Relaxed structures from a DFT study of Y(EtCp)3 adsorbed on bare Cu(111)

They can include metastable forms and reference structures, such as a clean host or a free molecule. Learned potentials proposed many of the starting structures, and made any amorphous part.

A slab (C21Cu108H27Y), relaxed in vdW-DF2 with the first 54 atoms held:
157
Lattice="13.7917 0 0 -6.8958 11.9439 0 0 0 31.629" pbc="T T F"
Cu 3.065 0 5.271
Cu 7.662 0 5.271
Cu 12.259 0 5.271
Cu 0.766 1.327 5.271
Cu 5.363 1.327 5.271
Cu 9.961 1.327 5.271
Cu -1.533 2.655 5.271
Cu 3.065 2.655 5.271
Cu 7.662 2.655 5.271
Cu 0.767 3.981 5.271
Cu 5.363 3.981 5.271
Cu 9.961 3.981 5.271
Cu -1.533 5.308 5.271
Cu 3.065 5.308 5.271
Cu 7.662 5.308 5.271
Cu -3.831 6.636 5.271
Cu 0.766 6.636 5.271
Cu 5.363 6.636 5.271
Cu -1.533 7.963 5.271
Cu 3.065 7.963 5.271
Cu 7.662 7.963 5.271
Cu -3.831 9.289 5.271
Cu 0.767 9.289 5.271
Cu 5.363 9.289 5.271
Cu -6.13 10.617 5.271
Cu -1.533 10.617 5.271
Cu 3.065 10.617 5.271
Cu 1.533 0 7.439
Cu 6.13 0 7.439
Cu 10.726 0 7.439
Cu -0.766 1.327 7.439
Cu 3.831 1.327 7.439
Cu 8.428 1.327 7.439
Cu 1.533 2.655 7.439
Cu 6.13 2.655 7.439
Cu 10.726 2.655 7.439
Cu -0.766 3.981 7.439
Cu 3.831 3.981 7.439
Cu 8.428 3.981 7.439
Cu -3.065 5.308 7.439
Cu 1.533 5.308 7.439
Cu 6.13 5.308 7.439
Cu -0.767 6.636 7.439
Cu 3.831 6.636 7.439
Cu 8.428 6.636 7.439
Cu -3.065 7.963 7.439
Cu 1.533 7.963 7.439
Cu 6.13 7.963 7.439
Cu -5.363 9.289 7.439
Cu -0.767 9.289 7.439
Cu 3.831 9.289 7.439
Cu -3.065 10.617 7.439
Cu 1.533 10.617 7.439
Cu 6.13 10.617 7.439
Cu 2.287 1.299 9.591
Cu 6.877 1.294 9.586
Cu 11.473 1.293 9.584
Cu -0.006 2.627 9.579
Cu 4.583 2.625 9.592
Cu 9.181 2.627 9.606
Cu 2.29 3.953 9.591
Cu 6.877 3.954 9.585
Cu 11.471 3.957 9.588
Cu -0.006 5.281 9.58
Cu 4.582 5.282 9.59
Cu 9.178 5.281 9.591
Cu -2.314 6.615 9.58
Cu 2.285 6.607 9.592
Cu 6.878 6.613 9.586
Cu -0.016 7.934 9.593
Cu 4.581 7.935 9.592
Cu 9.174 7.943 9.583
Cu -2.316 9.264 9.593
Cu 2.28 9.259 9.59
Cu 6.878 9.265 9.592
Cu -4.614 10.591 9.593
Cu -0.018 10.585 9.591
Cu 4.579 10.585 9.588
Cu -2.314 11.915 9.592
Cu 2.279 11.91 9.588
Cu 6.882 11.916 9.587
Cu 9.932 1.258 11.741
Cu 7.619 2.608 11.732
Cu 12.256 2.605 11.689
Cu 9.928 3.955 11.748
Cu -1.535 5.288 11.712
Cu 7.624 5.275 11.736
Cu 9.938 6.619 11.726
Cu 5.348 11.889 11.742
Cu 0.748 1.282 11.753
Cu 5.337 1.283 11.76
Cu 3.042 2.612 11.757
Cu 0.746 3.941 11.751
Cu 5.334 3.94 11.755
Cu 3.041 5.266 11.755
Cu 0.748 6.596 11.758
Cu 5.337 6.595 11.754
Cu -1.554 7.928 11.758
Cu 3.041 7.919 11.755
Cu 7.638 7.923 11.754
Cu 0.742 9.247 11.759
Cu 5.34 9.246 11.756
Cu -3.855 9.254 11.759
Cu -1.557 10.576 11.76
Cu 3.042 10.564 11.754
Cu 7.64 10.575 11.757
Cu -3.854 11.904 11.757
Cu 0.737 11.896 11.751
H 11.913 2.634 14.293
H 10.52 4.947 14.285
C 10.131 3.976 14.539
C 10.877 2.756 14.577
H 6.697 1.76 14.93
C 9.997 1.722 15.005
C 8.819 3.691 15.015
H -1.449 6.16 15.045
H 1.059 11.516 14.951
H 10.261 0.682 15.106
H 1.151 1.515 15.114
H 8.009 4.402 15.101
H -0.325 8.369 15.231
C 8.729 2.293 15.301
H 0.099 2.868 15.534
H -2.059 8.55 15.529
H 12.699 0.59 15.604
C 7.455 1.565 15.701
H 9.545 6.537 15.833
C 7.603 0.04 15.874
C 0.565 1.956 15.924
C -1.137 8.111 15.917
C -1.274 6.572 16.047
H -0.256 11.535 16.126
C -0.486 0.951 16.443
H -0.321 6.154 16.389
H 7.048 1.999 16.624
H 1.258 2.251 16.715
H 1.412 11.735 16.672
H 0.042 0.067 16.822
C 10.01 6.228 16.759
H -0.928 8.565 16.89
C -2.379 6.153 16.999
Y 10.587 3.524 17.154
H 10.625 0.13 17.409
C 12.398 1.476 17.542
C 11.134 0.938 17.911
C 9.322 5.821 17.933
H 8.25 5.798 18.064
C -2.211 5.728 18.355
C -1.081 2.495 18.502
H -0.172 3.077 18.53
C 10.298 5.524 18.931
H -1.261 5.61 18.857
C 10.669 1.613 19.079
C 11.661 2.557 19.458
H 9.757 1.396 19.617
H 10.094 5.233 19.95
H 11.621 3.214 20.312

The free adsorbate (C21H27Y), relaxed in rev-vdW-DF2:
49
C21H27Y
Y 0.376 -0.02 0.205
C 1.87 -0.63 -2.001
C 2.79 -0.471 -0.937
C 3.686 -1.534 -0.365
C 3.62 -1.638 1.163
C 2.753 0.902 -0.55
C 1.807 1.571 -1.362
C 1.241 0.615 -2.25
H 1.665 -1.565 -2.516
H 4.731 -1.336 -0.663
H 3.423 -2.505 -0.814
H 4.29 -2.423 1.544
H 3.909 -0.691 1.641
H 2.599 -1.888 1.501
H 3.366 1.359 0.223
H 1.562 2.629 -1.324
H 0.499 0.815 -3.021
C -1.623 -1.704 1.001
C -1.901 -1.389 -0.352
C -3.148 -0.735 -0.876
C -4.244 -1.761 -1.202
C -0.86 -1.962 -1.139
C 0.057 -2.604 -0.274
C -0.41 -2.429 1.059
H -2.233 -1.41 1.852
H -3.535 -0.018 -0.133
H -2.919 -0.15 -1.784
H -5.151 -1.268 -1.581
H -3.895 -2.473 -1.965
H -4.512 -2.338 -0.306
H -0.799 -1.92 -2.225
H 0.952 -3.145 -0.571
H 0.06 -2.821 1.959
C -1.18 1.341 1.865
C -0.438 2.362 1.198
C -0.989 3.416 0.277
C -1.861 2.86 -0.853
C 0.905 2.25 1.63
C 1.006 1.158 2.528
C -0.294 0.612 2.694
H -2.253 1.177 1.779
H -1.585 4.138 0.863
H -0.152 3.992 -0.149
H -2.731 2.316 -0.458
H -1.289 2.163 -1.49
H -2.236 3.663 -1.504
H 1.723 2.885 1.3
H 1.91 0.828 3.038
H -0.557 -0.22 3.342

The free adsorbate (C21H27Y), relaxed in vdW-DF2:
49
C21H27Y
Y 0.382 -0.027 0.212
C 1.938 -0.646 -2.024
C 2.854 -0.488 -0.95
C 3.764 -1.558 -0.382
C 3.727 -1.665 1.161
C 2.822 0.893 -0.571
C 1.883 1.565 -1.396
C 1.316 0.604 -2.285
H 1.735 -1.574 -2.538
H 4.797 -1.362 -0.692
H 3.493 -2.524 -0.817
H 4.404 -2.444 1.519
H 4.021 -0.723 1.631
H 2.72 -1.918 1.515
H 3.433 1.351 0.193
H 1.653 2.619 -1.37
H 0.593 0.805 -3.063
C -1.669 -1.752 1.001
C -1.942 -1.43 -0.357
C -3.192 -0.76 -0.886
C -4.307 -1.78 -1.232
C -0.9 -2.013 -1.146
C 0.011 -2.667 -0.277
C -0.457 -2.49 1.06
H -2.274 -1.461 1.846
H -3.578 -0.053 -0.144
H -2.957 -0.176 -1.782
H -5.198 -1.272 -1.608
H -3.964 -2.481 -1.996
H -4.586 -2.357 -0.348
H -0.839 -1.977 -2.224
H 0.891 -3.219 -0.573
H -0.001 -2.895 1.952
C -1.203 1.388 1.904
C -0.463 2.408 1.221
C -1.026 3.469 0.297
C -1.924 2.918 -0.835
C 0.884 2.308 1.659
C 0.991 1.224 2.572
C -0.311 0.67 2.743
H -2.268 1.222 1.826
H -1.61 4.19 0.883
H -0.198 4.034 -0.142
H -2.785 2.38 -0.433
H -1.367 2.228 -1.48
H -2.3 3.725 -1.468
H 1.694 2.941 1.33
H 1.886 0.915 3.092
H -0.571 -0.144 3.401
